Relaxed structures from a DFT study of interstitial N in AlN (P63mc)

They can include metastable forms, forms that only their symmetry keeps from distorting, and reference structures, such as a clean host or a free molecule. Many lattices were held, and may come from another functional. Learned potentials proposed many of the starting structures, and made any amorphous part.

A supercell with the defect (80 Al and 81 N atoms, charge +3), relaxed in r2SCAN:
161
Lattice="-12.4285 0 0 6.2142 -5.3817 9.9579 -1.5536 13.4542 0" pbc="T T T"
Al -6.213 1.799 0.004
Al -3.11 1.801 0.004
Al -7.76 4.492 0.006
Al -4.663 4.486 0.017
Al -1.56 4.492 -0.001
Al -12.428 7.173 0
Al -9.317 7.163 0.001
Al -6.213 7.176 0.014
Al -3.116 7.164 0.003
Al -7.763 9.865 -0.001
Al -4.668 9.867 0.002
N -12.429 11.954 1.413
N -7.752 -0.894 1.887
N -4.662 -0.872 1.884
N -1.571 -0.892 1.887
N -9.302 1.829 1.893
N -6.221 1.791 1.902
N -3.103 1.795 1.902
N -0.022 1.83 1.893
N -10.879 4.479 1.903
N -7.748 4.499 1.909
N -4.664 4.481 1.918
N -1.571 4.497 1.895
N -9.312 7.144 1.907
N -3.122 7.15 1.907
N -6.21 7.182 1.923
N -0.002 7.175 1.9
N -10.855 9.822 1.888
N -1.575 9.822 1.89
N -7.768 9.873 1.914
N -4.662 9.877 1.915
N -10.878 -0.495 1.956
Al -7.758 0.91 2.506
Al -4.661 0.917 2.492
Al -1.566 0.912 2.506
Al -6.209 3.582 2.493
Al -3.11 3.589 2.492
Al -0.035 3.65 2.493
Al -9.293 3.65 2.489
Al -10.881 6.273 2.49
Al -7.748 6.278 2.51
Al -4.673 6.264 2.511
Al -1.558 6.278 2.489
Al -9.279 8.902 2.486
Al -3.154 8.904 2.488
Al -0.001 8.941 2.507
Al -6.214 8.965 2.509
Al -7.713 11.673 2.482
Al -4.717 11.675 2.483
Al -10.877 1.31 2.645
Al -10.489 11.428 2.646
Al -1.943 11.429 2.647
N -9.321 -1.793 4.403
N -6.223 -1.779 4.376
N -3.099 -1.778 4.377
N -0.002 -1.794 4.404
N -7.774 0.9 4.396
N -4.66 0.9 4.389
N -1.548 0.9 4.395
N 1.551 0.92 4.43
N -9.328 3.584 4.383
N -6.216 3.582 4.389
N -3.101 3.586 4.389
N -0.001 3.587 4.388
N -7.762 6.286 4.434
N -4.668 6.285 4.436
N -1.55 6.279 4.385
N 1.549 6.277 4.385
N -9.333 8.981 4.378
N -6.215 8.972 4.43
N -3.098 8.982 4.38
N -0.001 8.972 4.395
Al -7.748 -0.868 5.022
Al -4.661 -0.884 4.986
Al -1.574 -0.867 5.024
Al 1.552 -0.885 5.003
Al -9.295 1.811 5.027
Al -6.208 1.794 4.986
Al -3.111 1.798 4.986
Al -0.031 1.816 5.03
Al -7.766 4.467 4.969
Al -4.657 4.463 4.966
Al -1.558 4.488 4.985
Al 1.55 4.487 4.985
Al -9.341 7.181 4.967
Al -6.213 7.181 5.012
Al -3.089 7.18 4.968
Al -0.001 7.167 4.983
Al -1.544 9.84 5.024
Al 1.542 9.84 5.024
Al -7.783 9.884 4.969
Al -4.648 9.885 4.97
N -6.242 -3.559 6.859
N -3.082 -3.558 6.861
N 0.003 -3.582 6.896
N 3.101 -3.581 6.895
N -7.777 -0.888 6.895
N -4.661 -0.898 6.879
N -1.545 -0.889 6.896
N 1.551 -0.896 6.877
N -6.216 1.786 6.883
N -3.103 1.783 6.882
N -0.002 1.799 6.903
N 3.102 1.788 6.901
N -7.779 4.45 6.865
N -4.653 4.449 6.864
N -1.553 4.485 6.883
N 1.552 4.486 6.883
N -9.353 7.193 6.861
N -3.077 7.192 6.861
N -0.001 7.183 6.879
N -6.215 7.18 7.039
Al -7.869 6.223 7.373
Al -4.561 6.221 7.372
Al -6.215 9.096 7.392
Al -6.222 -1.77 7.477
Al -3.1 -1.769 7.48
Al 0.003 -1.789 7.491
Al 3.101 -1.787 7.489
Al -7.768 0.904 7.489
Al -4.659 0.897 7.474
Al -1.552 0.903 7.492
Al 1.547 0.896 7.49
Al -6.215 3.572 7.463
Al -3.092 3.566 7.469
Al -0.001 3.593 7.485
Al 3.088 3.574 7.48
Al -1.536 6.276 7.468
Al 1.534 6.277 7.468
Al -3.101 8.979 7.473
Al -0.001 8.97 7.486
Al 3.099 8.981 7.473
Al -6.215 7.175 9.135
N -4.661 -4.452 9.313
N -7.808 6.26 9.303
N -4.622 6.26 9.302
N -1.56 -4.484 9.372
N 1.553 -4.479 9.375
N 4.665 -4.483 9.372
N -6.216 -1.787 9.371
N -3.105 -1.786 9.376
N 0.001 -1.793 9.381
N 3.103 -1.79 9.378
N -4.661 0.9 9.374
N -1.548 0.899 9.382
N 1.548 0.893 9.381
N 4.66 0.904 9.38
N -6.215 3.597 9.37
N -3.1 3.581 9.374
N 0 3.589 9.383
N 3.098 3.584 9.379
N -1.552 6.278 9.37
N 1.551 6.279 9.369
Al -6.22 -3.575 9.94
Al -3.103 -3.576 9.94
Al -4.651 4.466 9.925
Al 4.651 4.467 9.929
Al -3.094 7.182 9.933
Al -0.001 7.185 9.944
Al 3.093 7.183 9.933
Al -4.663 -0.891 9.957
